Relaxed crystal structures

CeTe (Fm-3m), relaxed in r2SCAN+rVV10:
{"group": "Fm-3m", "cell": {"a": 6.407}, "sites": [["Ce", "4a", 0, 0, 0], ["Te", "4b", 0.5, 0.5, 0.5]]}

Zr2GeTe (P63/mmc), no spin, relaxed in r2SCAN+rVV10:
{"group": "P6_3/mmc", "cell": {"a": 3.828, "c": 14.144}, "sites": [["Zr", "4f", "1/3", "2/3", 0.1066], ["Ge", "2a", 0, 0, 0], ["Te", "2b", 0, 0, 0.25]]}
